Relaxed structures from a DFT study of C at the coincidence interface of Mo(110) with N-terminated TiN(111)

They can include metastable forms and reference structures, such as a clean host or a free molecule. Learned potentials proposed many of the starting structures, and made any amorphous part.

A slab (Mo83N52Ti39), relaxed in r2SCAN with the first 40 atoms held:
174
Lattice="7.2762 2.5725 0 -1.819 12.8626 0 0 0 32.88" pbc="T T F"
Ti 1.447 0.794 12.41
Ti 2.827 3.326 12.444
Ti 5.783 3.336 12.438
Ti 1.125 11.125 12.406
Ti 4.052 11.103 12.439
Ti 2.544 13.684 12.387
Ti 5.472 13.695 12.376
Ti -0.108 3.313 12.483
Ti 4.223 5.902 12.506
Ti -0.28 8.522 12.495
Ti 5.615 8.504 12.55
Ti 1.272 5.947 12.568
Ti 2.655 8.497 12.605
N 1.364 2.379 13.618
N 4.292 2.438 13.577
N 1.12 12.862 13.637
N 5.439 15.36 13.578
N 2.763 4.922 13.72
N 5.657 4.893 13.733
N -0.326 10.363 13.742
N 4.077 12.933 13.737
N -0.099 4.889 13.768
N 4.308 7.502 13.803
N 2.532 10.395 13.789
N 5.403 10.395 13.829
N 1.118 7.726 13.937
Mo 1.327 3.854 15.044
Mo 4.039 3.883 15.068
Mo 5.771 6.43 15.09
Mo 2.882 6.502 15.072
Mo 1.113 11.383 15.127
Mo 5.624 13.909 15.115
Mo 2.06 1.147 15.241
Mo 6.667 3.719 15.226
Mo -0.511 8.806 15.199
Mo 3.935 11.397 15.161
Mo 2.918 13.994 15.183
Mo 0.17 6.25 15.302
Mo 4.79 8.903 15.285
Mo 2.164 9.014 15.379
N 1.363 2.517 6.519
N 4.303 2.508 6.507
N 5.698 5.094 6.538
N -0.303 10.194 6.533
N 1.09 12.778 6.503
N 4.032 12.771 6.515
N 5.425 15.36 6.5
N -0.176 5.085 6.577
N 2.76 5.092 6.558
N 1.231 7.635 6.587
N 4.165 7.645 6.587
N 2.636 10.193 6.555
N 5.572 10.198 6.574
Ti -0.105 1.63 7.282
Ti 2.834 1.625 7.273
Ti 1.299 4.21 7.331
Ti 4.235 4.208 7.303
Ti 1.163 9.346 7.35
Ti -0.384 11.912 7.28
Ti 2.557 11.912 7.297
Ti 5.498 11.915 7.321
Ti 3.953 14.485 7.273
Ti -0.234 6.782 7.384
Ti 2.703 6.784 7.379
Ti 5.639 6.787 7.36
Ti 4.104 9.35 7.372
N 1.431 0.797 8.807
N 2.82 3.378 8.849
N 5.766 3.375 8.822
N 1.159 11.055 8.845
N 2.554 13.647 8.806
N 5.497 13.635 8.82
N -0.118 3.372 8.876
N 1.287 5.933 8.916
N 4.218 5.938 8.901
N -0.246 8.485 8.899
N 2.691 8.492 8.92
N 5.625 8.498 8.921
N 4.093 11.053 8.873
Ti 1.372 2.464 9.945
Ti 5.439 15.339 9.949
Ti 4.321 2.475 9.951
Ti 5.705 5.049 9.968
Ti 2.76 5.055 10.002
Ti -0.304 10.202 9.984
Ti 2.642 10.196 10.017
Ti 5.59 10.205 10.049
Ti 1.105 12.769 9.954
Ti 4.034 12.773 9.964
Ti -0.167 5.067 10.06
Ti 1.248 7.635 10.095
Ti 4.176 7.643 10.089
N -0.066 1.634 11.196
N 2.874 1.64 11.173
N 4.273 4.204 11.227
N -0.345 11.934 11.176
N 2.589 11.936 11.207
N 5.526 11.935 11.243
N 3.993 14.505 11.169
N 1.328 4.203 11.272
N -0.212 6.778 11.333
N 2.729 6.773 11.337
N 5.67 6.77 11.3
N 1.194 9.359 11.294
N 4.12 9.353 11.329
Mo 2.981 2.507 17.338
Mo 5.728 2.489 17.34
Mo 0.259 2.511 17.375
Mo 2.099 5.074 17.388
Mo 4.808 5.091 17.383
Mo -0.624 12.756 17.374
Mo 2.094 12.763 17.407
Mo 4.814 12.762 17.417
Mo -0.646 5.048 17.468
Mo 1.176 7.623 17.493
Mo 3.909 7.619 17.484
Mo 0.253 10.207 17.453
Mo 2.999 10.229 17.519
Mo 5.719 10.215 17.492
Mo 2.083 1.206 19.626
Mo 1.2 3.771 19.638
Mo 3.922 3.774 19.625
Mo 6.641 3.777 19.618
Mo 2.976 14.07 19.646
Mo 0.274 6.337 19.681
Mo 3.008 6.341 19.663
Mo 5.739 6.336 19.655
Mo -0.66 8.916 19.677
Mo 2.078 8.921 19.694
Mo 4.816 8.912 19.696
Mo -1.58 11.501 19.652
Mo 1.144 11.499 19.662
Mo 3.882 11.502 19.678
Mo 0.259 2.484 21.86
Mo 2.982 2.488 21.876
Mo 5.709 2.482 21.883
Mo 2.091 5.046 21.887
Mo -0.638 5.056 21.889
Mo 4.813 5.055 21.865
Mo 1.18 7.629 21.894
Mo 3.908 7.628 21.896
Mo 0.265 10.219 21.884
Mo 2.994 10.209 21.887
Mo 5.722 10.217 21.901
Mo -0.653 12.788 21.865
Mo 2.085 12.804 21.881
Mo 4.814 12.791 21.886
Mo 2.105 1.19 24.098
Mo 1.191 3.778 24.109
Mo 3.938 3.763 24.126
Mo 6.64 3.791 24.051
Mo 0.268 6.346 24.138
Mo 3.002 6.346 24.138
Mo 5.744 6.346 24.148
Mo -0.662 8.916 24.115
Mo 4.807 8.915 24.142
Mo -1.577 11.527 24.125
Mo 1.158 11.486 24.061
Mo 3.866 11.511 24.133
Mo 2.994 14.07 24.146
Mo 2.065 8.921 24.155
Mo 0.353 2.431 26.227
Mo 3.062 2.568 26.184
Mo 2.111 5.061 26.233
Mo 4.874 5.052 26.211
Mo 0.165 10.249 26.238
Mo 2.926 10.217 26.213
Mo 5.693 10.198 26.236
Mo 4.743 12.678 26.203
Mo -0.634 5.048 26.258
Mo 1.169 7.64 26.257
Mo 3.907 7.63 26.257
Mo 0.583 12.752 26.399
Mo 5.352 15.374 26.409

A slab (CMo82N52Ti39), relaxed in r2SCAN with the first 40 atoms held:
174
Lattice="7.2762 2.5725 0 -1.819 12.8626 0 0 0 32.88" pbc="T T F"
Ti 1.447 0.794 12.41
Ti 2.827 3.326 12.444
Ti 5.783 3.336 12.438
Ti 1.125 11.125 12.406
Ti 4.052 11.103 12.439
Ti 2.544 13.684 12.387
Ti 5.472 13.695 12.376
Ti -0.108 3.313 12.483
Ti 4.223 5.902 12.506
Ti -0.28 8.522 12.495
Ti 5.615 8.504 12.55
Ti 1.272 5.947 12.568
Ti 2.655 8.497 12.605
N 1.364 2.379 13.618
N 4.292 2.438 13.577
N 1.12 12.862 13.637
N 5.439 15.36 13.578
N 2.763 4.922 13.72
N 5.657 4.893 13.733
N -0.326 10.363 13.742
N 4.077 12.933 13.737
N -0.099 4.889 13.768
N 4.308 7.502 13.803
N 2.532 10.395 13.789
N 5.403 10.395 13.829
N 1.118 7.726 13.937
Mo 1.327 3.854 15.044
Mo 4.039 3.883 15.068
Mo 5.771 6.43 15.09
Mo 2.882 6.502 15.072
Mo 1.113 11.383 15.127
Mo 5.624 13.909 15.115
Mo 2.06 1.147 15.241
Mo 6.667 3.719 15.226
Mo -0.511 8.806 15.199
Mo 3.935 11.397 15.161
Mo 2.918 13.994 15.183
Mo 0.17 6.25 15.302
Mo 4.79 8.903 15.285
Mo 2.164 9.014 15.379
N 1.363 2.516 6.519
N 4.303 2.508 6.507
N 5.698 5.094 6.538
N -0.303 10.194 6.533
N 1.09 12.778 6.503
N 4.032 12.771 6.515
N 5.425 15.36 6.5
N -0.176 5.085 6.577
N 2.76 5.092 6.558
N 1.231 7.635 6.588
N 4.165 7.645 6.587
N 2.635 10.193 6.555
N 5.572 10.198 6.574
Ti -0.105 1.63 7.283
Ti 2.834 1.625 7.273
Ti 1.299 4.21 7.331
Ti 4.235 4.208 7.304
Ti -0.384 11.911 7.28
Ti 2.557 11.912 7.297
Ti 5.498 11.915 7.321
Ti 3.953 14.485 7.274
Ti -0.235 6.781 7.385
Ti 2.702 6.784 7.379
Ti 5.639 6.787 7.36
Ti 1.163 9.346 7.35
Ti 4.104 9.349 7.372
N 1.431 0.797 8.808
N 2.82 3.378 8.849
N 5.766 3.375 8.823
N 1.158 11.055 8.845
N 2.554 13.647 8.806
N 5.497 13.635 8.82
N -0.118 3.372 8.877
N 1.287 5.933 8.917
N 4.218 5.938 8.901
N -0.246 8.485 8.899
N 2.691 8.492 8.92
N 5.625 8.498 8.921
N 4.093 11.053 8.874
Ti 1.372 2.463 9.946
Ti 5.439 15.339 9.949
Ti 4.321 2.474 9.95
Ti 5.705 5.05 9.969
Ti 2.761 5.056 10.002
Ti -0.304 10.202 9.984
Ti 2.642 10.196 10.018
Ti 5.59 10.205 10.05
Ti 1.106 12.769 9.954
Ti 4.034 12.772 9.964
Ti -0.167 5.067 10.06
Ti 1.248 7.634 10.095
Ti 4.177 7.644 10.089
N -0.066 1.634 11.197
N 2.874 1.64 11.173
N 4.272 4.204 11.227
N -0.345 11.934 11.176
N 2.589 11.936 11.207
N 5.525 11.935 11.243
N 3.993 14.505 11.169
N 1.329 4.204 11.273
N -0.211 6.778 11.333
N 2.728 6.773 11.338
N 5.67 6.769 11.3
N 1.194 9.359 11.295
N 4.12 9.353 11.33
Mo 2.978 2.506 17.344
Mo 5.732 2.487 17.343
Mo 0.257 2.513 17.371
Mo 2.099 5.073 17.383
Mo 4.807 5.091 17.38
Mo -0.62 12.751 17.377
Mo 2.095 12.761 17.407
Mo 4.814 12.76 17.419
Mo -0.652 5.051 17.473
Mo 1.178 7.626 17.495
Mo 3.906 7.621 17.481
Mo 0.254 10.209 17.455
Mo 2.999 10.233 17.523
Mo 5.717 10.218 17.491
Mo 2.083 1.2 19.609
Mo 1.186 3.766 19.64
Mo 3.917 3.77 19.615
Mo 6.643 3.768 19.614
Mo 5.73 6.333 19.649
Mo 2.978 14.065 19.633
Mo 0.268 6.335 19.674
Mo 3.004 6.336 19.659
Mo -0.658 8.926 19.668
Mo 2.075 8.928 19.695
Mo 4.799 8.923 19.706
Mo -1.579 11.493 19.658
Mo 1.154 11.497 19.68
Mo 3.889 11.506 19.686
Mo 0.264 2.476 21.86
Mo 2.976 2.48 21.858
Mo 5.712 2.49 21.862
Mo -0.659 5.049 21.886
Mo 2.084 5.039 21.859
Mo 4.811 5.041 21.854
Mo 1.176 7.614 21.866
Mo 3.896 7.632 21.885
Mo 0.273 10.224 21.891
Mo 5.736 10.216 21.857
Mo -0.655 12.774 21.881
Mo 2.075 12.817 21.86
Mo 4.787 12.766 21.901
Mo 3.007 10.244 21.978
Mo 2.092 1.161 24.123
Mo 1.142 3.747 24.1
Mo 3.872 3.75 24.106
Mo 6.597 3.764 24.098
Mo 0.231 6.298 24.12
Mo 2.99 6.299 24.109
Mo 5.686 6.336 24.11
Mo 1.985 8.756 24.126
Mo -0.633 8.923 24.082
C 3.191 10.547 24.135
Mo -1.551 11.503 24.076
Mo 3.004 14.083 24.117
Mo 4.765 9.041 24.157
Mo 1.284 11.464 24.17
Mo 4.233 11.976 25.157
Mo 5.729 2.51 26.14
Mo 0.13 10.16 26.126
Mo -0.686 12.735 26.118
Mo 0.264 2.49 26.214
Mo 2.952 2.509 26.187
Mo -0.707 5.019 26.242
Mo 2.08 5.018 26.244
Mo 4.821 5.03 26.239
Mo 2.894 9.986 26.215
Mo 1.117 7.524 26.273
Mo 3.847 7.557 26.269
Mo 5.765 10.112 26.31

A slab (Mo82N52Ti39), relaxed in r2SCAN with the first 40 atoms held:
173
Lattice="7.2762 2.5725 0 -1.819 12.8626 0 0 0 32.88" pbc="T T F"
Ti 1.447 0.794 12.41
Ti 2.827 3.326 12.444
Ti 5.784 3.336 12.438
Ti 1.125 11.125 12.405
Ti 4.052 11.103 12.439
Ti 2.544 13.684 12.387
Ti 5.472 13.695 12.376
Ti -0.108 3.313 12.483
Ti 4.223 5.902 12.506
Ti -0.279 8.522 12.495
Ti 5.615 8.504 12.55
Ti 1.272 5.947 12.568
Ti 2.655 8.497 12.605
N 1.364 2.379 13.618
N 4.292 2.438 13.577
N 1.12 12.861 13.637
N 5.439 15.36 13.578
N 2.763 4.922 13.72
N 5.657 4.893 13.733
N -0.326 10.362 13.742
N 4.077 12.933 13.737
N -0.099 4.889 13.768
N 4.308 7.502 13.803
N 2.532 10.395 13.789
N 5.403 10.395 13.829
N 1.118 7.726 13.937
Mo 1.327 3.854 15.044
Mo 4.04 3.883 15.068
Mo 5.771 6.43 15.09
Mo 2.882 6.503 15.072
Mo 1.113 11.383 15.127
Mo 5.625 13.909 15.115
Mo 2.06 1.147 15.241
Mo 6.667 3.718 15.226
Mo -0.511 8.806 15.199
Mo 3.936 11.397 15.161
Mo 2.918 13.994 15.183
Mo 0.17 6.25 15.302
Mo 4.791 8.903 15.285
Mo 2.165 9.014 15.379
N 1.363 2.516 6.519
N 4.303 2.508 6.507
N 5.699 5.094 6.538
N -0.302 10.194 6.532
N 1.09 12.778 6.503
N 4.032 12.771 6.514
N 5.425 15.36 6.5
N -0.176 5.085 6.577
N 2.761 5.092 6.558
N 1.231 7.635 6.587
N 4.165 7.645 6.587
N 2.636 10.193 6.555
N 5.572 10.198 6.574
Ti -0.104 1.63 7.283
Ti 2.834 1.625 7.273
Ti 1.299 4.21 7.331
Ti 4.235 4.208 7.304
Ti 1.163 9.346 7.35
Ti -0.384 11.911 7.28
Ti 2.557 11.912 7.297
Ti 5.499 11.915 7.321
Ti 3.953 14.485 7.273
Ti -0.235 6.782 7.384
Ti 2.702 6.784 7.378
Ti 5.639 6.787 7.359
Ti 4.104 9.349 7.372
N 1.432 0.797 8.807
N 2.82 3.378 8.849
N 5.766 3.375 8.823
N 1.159 11.055 8.845
N 2.554 13.647 8.806
N 5.497 13.635 8.82
N -0.118 3.372 8.877
N 1.287 5.933 8.916
N 4.218 5.938 8.901
N -0.246 8.485 8.899
N 2.691 8.492 8.92
N 5.625 8.498 8.921
N 4.093 11.053 8.873
Ti 1.372 2.463 9.946
Ti 5.439 15.339 9.95
Ti 4.321 2.475 9.951
Ti 5.705 5.049 9.968
Ti 2.761 5.055 10.002
Ti -0.303 10.201 9.984
Ti 2.642 10.196 10.017
Ti 5.59 10.205 10.049
Ti 1.105 12.769 9.954
Ti 4.034 12.773 9.964
Ti -0.167 5.067 10.06
Ti 1.248 7.635 10.094
Ti 4.177 7.643 10.088
N -0.066 1.634 11.196
N 2.874 1.64 11.173
N 4.273 4.204 11.227
N -0.345 11.934 11.176
N 2.589 11.936 11.207
N 5.526 11.935 11.243
N 3.993 14.505 11.169
N 1.329 4.204 11.272
N -0.211 6.778 11.333
N 2.729 6.773 11.337
N 5.67 6.769 11.3
N 1.194 9.359 11.294
N 4.12 9.353 11.329
Mo 2.982 2.504 17.338
Mo 5.73 2.486 17.341
Mo 0.26 2.509 17.375
Mo 2.098 5.073 17.387
Mo 4.809 5.089 17.38
Mo -0.624 12.754 17.377
Mo 2.093 12.761 17.41
Mo 4.812 12.762 17.42
Mo -0.647 5.048 17.468
Mo 1.177 7.625 17.493
Mo 3.909 7.617 17.482
Mo 0.25 10.21 17.451
Mo 2.995 10.229 17.518
Mo 5.717 10.216 17.494
Mo 2.086 1.203 19.627
Mo 1.2 3.769 19.634
Mo 3.923 3.766 19.624
Mo 6.644 3.771 19.619
Mo 2.978 14.064 19.65
Mo 0.271 6.339 19.683
Mo 3.009 6.338 19.654
Mo 5.739 6.333 19.651
Mo -0.666 8.919 19.671
Mo 2.068 8.921 19.688
Mo 4.806 8.918 19.696
Mo -1.577 11.496 19.661
Mo 1.147 11.497 19.671
Mo 3.883 11.503 19.686
Mo 0.26 2.477 21.854
Mo 2.981 2.483 21.873
Mo 5.71 2.467 21.894
Mo 2.088 5.039 21.871
Mo 4.81 5.046 21.856
Mo -0.646 5.053 21.872
Mo 1.177 7.63 21.877
Mo 3.903 7.626 21.881
Mo 0.264 10.215 21.899
Mo 2.997 10.224 21.901
Mo 5.719 10.218 21.905
Mo -0.652 12.782 21.874
Mo 2.087 12.805 21.899
Mo 4.814 12.786 21.898
Mo 6.622 3.8 24.039
Mo 2.104 1.193 24.106
Mo 1.162 3.78 24.088
Mo 3.919 3.754 24.125
Mo 0.275 6.343 24.109
Mo 2.996 6.33 24.108
Mo 5.73 6.348 24.129
Mo -0.676 8.917 24.121
Mo 2.087 8.914 24.142
Mo 4.809 8.909 24.132
Mo 1.165 11.498 24.089
Mo 3.876 11.514 24.15
Mo 3 14.054 24.145
Mo -1.597 11.535 24.182
Mo 0.276 2.39 26.217
Mo 2.955 2.616 26.183
Mo 2.081 5.051 26.233
Mo 4.851 5.061 26.199
Mo 1.176 7.6 26.241
Mo 3.871 7.601 26.247
Mo 2.904 10.132 26.179
Mo 5.722 10.073 26.196
Mo 0.234 10.252 26.154
Mo -0.651 5.065 26.254
Mo 0.361 12.766 26.418
Mo 5.222 15.328 26.361

A slab (CMo82N52Ti39), relaxed in r2SCAN with the first 40 atoms held:
174
Lattice="7.2762 2.5725 0 -1.819 12.8626 0 0 0 32.88" pbc="T T F"
Ti 1.447 0.794 12.41
Ti 2.827 3.326 12.444
Ti 5.783 3.336 12.438
Ti 1.125 11.125 12.406
Ti 4.052 11.103 12.439
Ti 2.544 13.684 12.387
Ti 5.472 13.695 12.376
Ti -0.108 3.313 12.483
Ti 4.223 5.902 12.506
Ti -0.28 8.522 12.495
Ti 5.615 8.504 12.55
Ti 1.272 5.947 12.568
Ti 2.655 8.497 12.605
N 1.364 2.379 13.618
N 4.292 2.438 13.577
N 1.12 12.862 13.637
N 5.439 15.36 13.578
N 2.763 4.922 13.72
N 5.657 4.893 13.733
N -0.326 10.363 13.742
N 4.077 12.933 13.737
N -0.099 4.889 13.768
N 4.308 7.502 13.803
N 2.532 10.395 13.789
N 5.403 10.395 13.829
N 1.118 7.726 13.937
Mo 1.327 3.854 15.044
Mo 4.039 3.883 15.068
Mo 5.771 6.43 15.09
Mo 2.882 6.502 15.072
Mo 1.113 11.383 15.127
Mo 5.624 13.909 15.115
Mo 2.06 1.147 15.241
Mo 6.667 3.719 15.226
Mo -0.511 8.806 15.199
Mo 3.935 11.397 15.161
Mo 2.918 13.994 15.183
Mo 0.17 6.25 15.302
Mo 4.79 8.903 15.285
Mo 2.164 9.014 15.379
N 1.363 2.516 6.519
N 4.303 2.508 6.507
N 5.698 5.094 6.539
N -0.303 10.194 6.533
N 1.09 12.778 6.503
N 4.032 12.771 6.515
N 5.425 15.36 6.5
N -0.176 5.085 6.577
N 2.76 5.092 6.558
N 1.231 7.635 6.588
N 4.165 7.645 6.587
N 2.636 10.193 6.556
N 5.572 10.198 6.574
Ti -0.105 1.63 7.283
Ti 2.834 1.625 7.274
Ti 1.299 4.21 7.331
Ti 4.235 4.208 7.304
Ti -0.384 11.911 7.28
Ti 2.557 11.912 7.298
Ti 5.499 11.915 7.321
Ti 3.953 14.485 7.274
Ti -0.234 6.782 7.385
Ti 2.702 6.784 7.379
Ti 5.639 6.787 7.36
Ti 1.163 9.346 7.35
Ti 4.104 9.35 7.372
N 1.431 0.797 8.807
N 2.82 3.378 8.849
N 5.766 3.375 8.823
N 1.159 11.055 8.845
N 2.554 13.647 8.806
N 5.497 13.635 8.82
N -0.118 3.372 8.877
N 1.287 5.933 8.917
N 4.218 5.938 8.902
N -0.246 8.485 8.899
N 2.691 8.492 8.92
N 5.624 8.498 8.921
N 4.093 11.053 8.874
Ti 1.372 2.464 9.946
Ti 4.321 2.474 9.95
Ti 5.706 5.049 9.968
Ti 2.761 5.055 10.002
Ti -0.304 10.202 9.984
Ti 2.642 10.196 10.017
Ti 5.59 10.205 10.05
Ti 1.105 12.769 9.955
Ti 4.034 12.773 9.964
Ti 5.439 15.339 9.95
Ti -0.167 5.067 10.061
Ti 1.248 7.634 10.095
Ti 4.177 7.643 10.088
N -0.066 1.634 11.197
N 2.874 1.641 11.173
N 4.272 4.203 11.227
N -0.345 11.934 11.176
N 2.589 11.936 11.207
N 5.525 11.935 11.243
N 3.993 14.505 11.169
N 1.329 4.204 11.272
N -0.211 6.778 11.333
N 2.729 6.773 11.337
N 5.669 6.769 11.3
N 1.194 9.359 11.295
N 4.12 9.353 11.33
Mo 2.981 2.505 17.334
Mo 5.729 2.486 17.335
Mo 0.266 2.515 17.366
Mo 2.091 5.082 17.377
Mo 4.803 5.094 17.377
Mo -0.62 12.748 17.379
Mo 2.092 12.753 17.408
Mo 4.819 12.754 17.426
Mo -0.647 5.051 17.468
Mo 1.173 7.631 17.502
Mo 3.908 7.623 17.481
Mo 0.252 10.21 17.467
Mo 2.997 10.228 17.525
Mo 5.719 10.218 17.495
Mo 2.08 1.2 19.628
Mo 1.205 3.766 19.629
Mo 3.897 3.789 19.567
Mo 6.65 3.781 19.594
Mo 5.743 6.337 19.646
Mo 2.964 14.044 19.622
Mo 0.279 6.341 19.68
Mo 3.006 6.346 19.66
Mo -0.657 8.932 19.714
Mo 2.084 8.93 19.709
Mo 4.825 8.92 19.702
Mo -1.58 11.502 19.664
Mo 1.14 11.494 19.689
Mo 3.892 11.502 19.691
Mo 5.567 2.583 21.709
Mo 0.257 2.459 21.87
Mo 2.95 2.454 21.887
Mo -0.619 5.041 21.877
Mo 2.097 5.034 21.862
Mo 4.802 5.073 21.852
Mo 1.2 7.621 21.895
Mo 3.924 7.624 21.883
Mo 0.307 10.199 21.939
Mo 3.028 10.212 21.906
Mo 5.75 10.196 21.913
Mo 2.112 12.793 21.905
Mo -0.664 12.729 21.952
Mo 4.862 12.819 21.984
C 4.915 14.648 23.144
Mo 1.172 3.735 24.117
Mo 3.929 3.708 24.115
Mo 6.683 3.732 24.085
Mo 0.298 6.298 24.13
Mo 3.006 6.308 24.113
Mo 5.73 6.307 24.112
Mo 2.152 8.881 24.15
Mo 4.856 8.872 24.137
Mo 2.134 1.172 24.176
Mo -0.57 8.868 24.188
Mo 3.995 11.449 24.196
Mo 1.301 11.503 24.168
Mo 3.11 14.031 24.181
Mo -1.249 11.39 24.619
Mo 3.013 2.45 26.138
Mo 0.305 2.53 26.162
Mo 2.153 5.032 26.236
Mo 4.84 5.069 26.176
Mo 2.106 12.695 26.198
Mo -0.568 4.987 26.267
Mo 1.212 7.536 26.31
Mo 3.962 7.565 26.272
Mo 2.987 10.086 26.303
Mo 5.758 10.092 26.296
Mo 4.818 12.51 26.349
Mo 0.414 9.943 26.376

A slab (Mo82N52Ti39), relaxed in r2SCAN with the first 40 atoms held:
173
Lattice="7.2762 2.5725 0 -1.819 12.8626 0 0 0 32.88" pbc="T T F"
Ti 1.447 0.794 12.41
Ti 2.827 3.326 12.444
Ti 5.784 3.336 12.438
Ti 1.125 11.125 12.405
Ti 4.052 11.103 12.439
Ti 2.544 13.684 12.387
Ti 5.472 13.695 12.376
Ti -0.108 3.313 12.483
Ti 4.223 5.902 12.506
Ti -0.279 8.522 12.495
Ti 5.615 8.504 12.55
Ti 1.272 5.947 12.568
Ti 2.655 8.497 12.605
N 1.364 2.379 13.618
N 4.292 2.438 13.577
N 1.12 12.861 13.637
N 5.439 15.36 13.578
N 2.763 4.922 13.72
N 5.657 4.893 13.733
N -0.326 10.362 13.742
N 4.077 12.933 13.737
N -0.099 4.889 13.768
N 4.308 7.502 13.803
N 2.532 10.395 13.789
N 5.403 10.395 13.829
N 1.118 7.726 13.937
Mo 1.327 3.854 15.044
Mo 4.04 3.883 15.068
Mo 5.771 6.43 15.09
Mo 2.882 6.503 15.072
Mo 1.113 11.383 15.127
Mo 5.625 13.909 15.115
Mo 2.06 1.147 15.241
Mo 6.667 3.718 15.226
Mo -0.511 8.806 15.199
Mo 3.936 11.397 15.161
Mo 2.918 13.994 15.183
Mo 0.17 6.25 15.302
Mo 4.791 8.903 15.285
Mo 2.165 9.014 15.379
N 1.363 2.516 6.519
N 4.303 2.508 6.507
N 5.698 5.094 6.538
N -0.303 10.194 6.533
N 1.09 12.778 6.503
N 4.032 12.771 6.515
N 5.425 15.36 6.5
N -0.176 5.085 6.577
N 2.76 5.092 6.558
N 1.231 7.635 6.587
N 4.165 7.645 6.587
N 2.636 10.193 6.555
N 5.572 10.198 6.574
Ti -0.105 1.63 7.283
Ti 2.834 1.625 7.273
Ti 1.299 4.21 7.331
Ti 4.235 4.208 7.304
Ti 1.163 9.346 7.35
Ti -0.384 11.911 7.28
Ti 2.557 11.912 7.297
Ti 5.499 11.915 7.321
Ti 3.953 14.485 7.273
Ti -0.235 6.782 7.384
Ti 2.702 6.784 7.378
Ti 5.639 6.787 7.359
Ti 4.104 9.349 7.372
N 1.432 0.797 8.807
N 2.82 3.378 8.849
N 5.766 3.375 8.822
N 1.159 11.055 8.845
N 2.553 13.647 8.806
N 5.497 13.635 8.82
N -0.118 3.372 8.877
N 1.287 5.933 8.916
N 4.218 5.938 8.902
N -0.246 8.485 8.899
N 2.691 8.492 8.92
N 5.625 8.498 8.921
N 4.093 11.053 8.873
Ti 1.372 2.464 9.946
Ti 5.439 15.339 9.95
Ti 4.321 2.474 9.951
Ti 5.706 5.049 9.968
Ti 2.76 5.055 10.001
Ti -0.303 10.201 9.984
Ti 2.641 10.196 10.017
Ti 5.59 10.205 10.049
Ti 1.105 12.77 9.954
Ti 4.035 12.773 9.965
Ti -0.167 5.068 10.06
Ti 1.248 7.635 10.095
Ti 4.177 7.642 10.088
N -0.066 1.634 11.197
N 2.874 1.641 11.173
N 4.272 4.204 11.226
N -0.345 11.934 11.176
N 2.589 11.936 11.207
N 5.525 11.935 11.243
N 3.993 14.505 11.169
N 1.329 4.204 11.272
N -0.211 6.778 11.333
N 2.729 6.773 11.337
N 5.67 6.769 11.3
N 1.194 9.359 11.294
N 4.12 9.353 11.33
Mo 2.984 2.507 17.343
Mo 5.731 2.49 17.342
Mo 0.263 2.511 17.375
Mo 2.099 5.072 17.386
Mo 4.808 5.089 17.386
Mo -0.624 12.758 17.379
Mo 2.092 12.765 17.408
Mo 4.814 12.763 17.421
Mo -0.645 5.046 17.468
Mo 1.178 7.626 17.496
Mo 3.911 7.616 17.48
Mo 0.255 10.21 17.455
Mo 3 10.231 17.517
Mo 5.72 10.215 17.486
Mo 2.083 1.205 19.637
Mo 1.206 3.764 19.639
Mo 3.926 3.77 19.616
Mo 6.642 3.772 19.626
Mo 0.275 6.338 19.673
Mo 3.009 6.337 19.665
Mo 5.747 6.329 19.656
Mo -0.66 8.928 19.681
Mo 2.08 8.923 19.69
Mo 4.819 8.915 19.691
Mo -1.58 11.505 19.652
Mo 1.141 11.504 19.657
Mo 3.879 11.505 19.671
Mo 2.977 14.072 19.65
Mo 0.264 2.471 21.885
Mo 2.989 2.482 21.893
Mo 5.72 2.501 21.893
Mo 2.099 5.047 21.869
Mo 4.818 5.046 21.871
Mo -0.633 5.051 21.876
Mo 1.177 7.632 21.875
Mo 3.913 7.628 21.871
Mo 0.262 10.225 21.887
Mo 2.987 10.219 21.884
Mo 5.724 10.213 21.881
Mo -0.65 12.782 21.894
Mo 2.084 12.802 21.895
Mo 4.814 12.803 21.896
Mo 2.068 1.203 24.147
Mo 3.915 3.744 24.138
Mo 1.16 3.775 24.114
Mo 6.647 3.767 24.127
Mo 2.984 6.346 24.102
Mo 5.709 6.341 24.113
Mo 0.266 6.35 24.112
Mo -0.625 8.926 24.117
Mo 2.103 8.917 24.106
Mo 4.822 8.915 24.114
Mo -1.57 11.508 24.133
Mo 1.161 11.527 24.142
Mo 3.921 11.494 24.118
Mo 3.012 14.071 24.15
Mo 2.969 2.502 26.151
Mo 0.286 2.607 26.17
Mo -0.596 5.063 26.243
Mo 2.118 5.11 26.235
Mo 4.785 5.154 26.205
Mo 0.302 10.117 26.208
Mo 2.968 10.16 26.236
Mo 5.684 10.203 26.241
Mo 4.795 12.661 26.171
Mo 2.111 12.766 26.156
Mo 1.169 7.636 26.252
Mo 3.922 7.632 26.253
